Relaxed point defects in HgGaSbTe (R3m)

Each is one defect in a periodic cell, named by the atoms that it adds and removes. Nearby atoms may have rearranged, and its site needn't be the most stable one. Unless it was free, the lattice is the bulk crystal's, which may come from another functional.

One interstitial F atom (FGa12Hg12Sb12Te12, charge -1), relaxed in HSE06:
49
Lattice="-8.8442 2.5531 -7.4033 -2.211 -8.9358 -7.4033 -11.0552 1.2765 7.4033" pbc="T T T"
Sb -11.048 -6.403 -12.049
Ga -11.051 -3.838 -11.262
Te -4.397 -7.674 -8.65
Te -15.476 -3.841 -8.62
Te -6.647 -3.822 -8.627
Te -11.058 -3.736 -8.609
Te -8.792 0.013 -8.525
Hg -22.032 -5.066 -7.37
Hg -17.68 -5.108 -7.386
Hg -13.196 -5.069 -7.389
Hg -4.44 -5.124 -7.414
Hg -8.879 -5.038 -7.377
Hg -15.464 -1.298 -7.385
Hg -6.574 -1.304 -7.26
Hg -11.056 -1.138 -7.33
Sb -4.443 -5.175 -4.691
Sb -17.733 -5.076 -4.655
Sb -13.256 -5.053 -4.659
Sb -19.901 -1.311 -4.692
Sb -15.478 -1.256 -4.655
Sb -8.878 -5.083 -4.648
Sb -11.057 -1.254 -4.611
Sb -13.295 2.57 -4.648
Sb -6.519 -1.362 -4.547
Ga -11.068 -6.418 -3.879
Ga -6.668 -6.366 -3.864
Ga -15.489 -6.271 -3.888
Ga -17.69 -2.526 -3.87
Ga -8.818 -2.508 -3.853
Ga -6.644 1.211 -3.862
Ga -15.539 1.324 -3.892
Ga -11.059 1.302 -3.857
Ga -4.067 -2.708 -3.753
Ga -13.261 -2.512 -3.831
F -2.223 -3.615 -3.193
Te -11.037 -6.334 -1.231
Te -13.285 -2.53 -1.193
Te -8.819 -2.516 -1.205
Te -15.512 1.284 -1.24
Te -10.986 1.313 -1.224
Te -6.662 1.327 -1.208
Te -4.451 -2.485 -1.143
Hg -13.229 0.093 -0.105
Hg -11.007 -3.77 -0.008
Hg -4.429 0.117 0.03
Hg -8.775 0.019 0.146
Sb -13.281 0.181 2.615
Sb -8.994 -0.064 2.848
Ga -11.454 -1.419 3.684

One interstitial F atom (FGa12Hg12Sb12Te12, atomic moments summing to 0.7 μB), relaxed in HSE06:
49
Lattice="-8.8442 2.5531 -7.4033 -2.211 -8.9358 -7.4033 -11.0552 1.2765 7.4033" pbc="T T T"
Sb -11.054 -6.397 -12.05
Ga -11.036 -3.834 -11.255
Te -4.413 -7.671 -8.649
Te -15.488 -3.836 -8.617
Te -6.655 -3.813 -8.628
Te -11.066 -3.739 -8.609
Te -8.803 0.028 -8.52
Hg -17.686 -5.106 -7.386
Hg -13.204 -5.062 -7.389
Hg -4.442 -5.121 -7.414
Hg -22.039 -5.045 -7.366
Hg -8.868 -5.038 -7.375
Hg -15.48 -1.295 -7.384
Hg -6.576 -1.294 -7.262
Hg -11.05 -1.144 -7.336
Sb -4.447 -5.174 -4.694
Sb -17.727 -5.08 -4.657
Sb -13.253 -5.052 -4.662
Sb -19.893 -1.317 -4.696
Sb -15.475 -1.256 -4.657
Sb -13.3 2.566 -4.65
Sb -8.878 -5.09 -4.65
Sb -11.055 -1.256 -4.617
Sb -6.528 -1.347 -4.552
Ga -11.064 -6.424 -3.878
Ga -6.659 -6.374 -3.858
Ga -15.474 -6.278 -3.886
Ga -17.675 -2.533 -3.868
Ga -6.63 1.225 -3.852
Ga -15.535 1.319 -3.886
Ga -11.053 1.296 -3.856
Ga -4.041 -2.713 -3.753
Ga -13.251 -2.517 -3.829
Ga -8.809 -2.521 -3.849
F -2.206 -3.619 -3.187
Te -11.046 -6.332 -1.233
Te -13.292 -2.529 -1.193
Te -8.834 -2.509 -1.205
Te -4.464 -2.494 -1.155
Te -15.519 1.286 -1.239
Te -10.995 1.32 -1.226
Te -6.672 1.326 -1.203
Hg -13.227 0.092 -0.112
Hg -11.015 -3.773 -0.009
Hg -4.43 0.103 0.029
Hg -8.784 0.021 0.147
Sb -13.273 0.179 2.608
Sb -8.999 -0.065 2.846
Ga -11.435 -1.428 3.687

One interstitial F atom (FGa12Hg12Sb12Te12, charge +1), loosely relaxed in HSE06:
49
Lattice="-8.8442 2.5531 -7.4033 -2.211 -8.9358 -7.4033 -11.0552 1.2765 7.4033" pbc="T T T"
Sb -11.172 -6.336 -12.114
Ga -11.001 -3.81 -11.224
Te -4.421 -7.834 -8.752
Te -15.472 -3.803 -8.652
Te -11.067 -3.837 -8.612
Te -6.613 -3.812 -8.6
Te -8.792 -0.029 -8.647
Hg -13.279 -5.111 -7.42
Hg -8.811 -5.088 -7.4
Hg -17.674 -5.011 -7.405
Hg -10.93 -1.288 -7.392
Sb -4.463 -5.72 -4.96
Sb -17.737 -5.056 -4.685
Sb -13.277 -5.072 -4.699
Sb -8.855 -5.085 -4.679
Sb -15.528 -1.297 -4.687
Sb -11.087 -1.281 -4.676
Sb -19.915 -1.228 -4.679
Sb -6.771 -1.083 -4.652
Sb -13.369 2.451 -4.677
F -4.823 -3.739 -4.569
Ga -15.495 -6.328 -3.962
Ga -6.767 -6.53 -3.863
Ga -11.073 -6.353 -3.88
Ga -13.304 -2.536 -3.894
Ga -15.584 1.232 -3.882
Ga -11.123 1.26 -3.862
Ga -6.716 1.441 -3.854
Ga -17.722 -2.525 -3.85
Ga -8.875 -2.532 -3.841
Ga -4.484 -1.969 -3.712
Te -13.277 -2.565 -1.251
Te -11.07 -6.348 -1.241
Te -4.409 -2.606 -1.201
Te -8.876 -2.499 -1.214
Te -15.487 1.344 -1.246
Te -11.08 1.27 -1.233
Te -6.616 1.307 -1.226
Hg -15.452 -4.005 -0.289
Hg -13.31 0 -0.075
Hg -11.037 -3.813 0.001
Hg -6.687 -3.785 -0.01
Hg -17.563 0.017 0.049
Hg -4.407 -0.043 0.004
Hg -8.818 0.079 -0.002
Hg -19.826 3.782 -0.026
Sb -13.254 0.078 2.65
Sb -8.893 0.029 2.717
Ga -11.094 -1.232 3.535
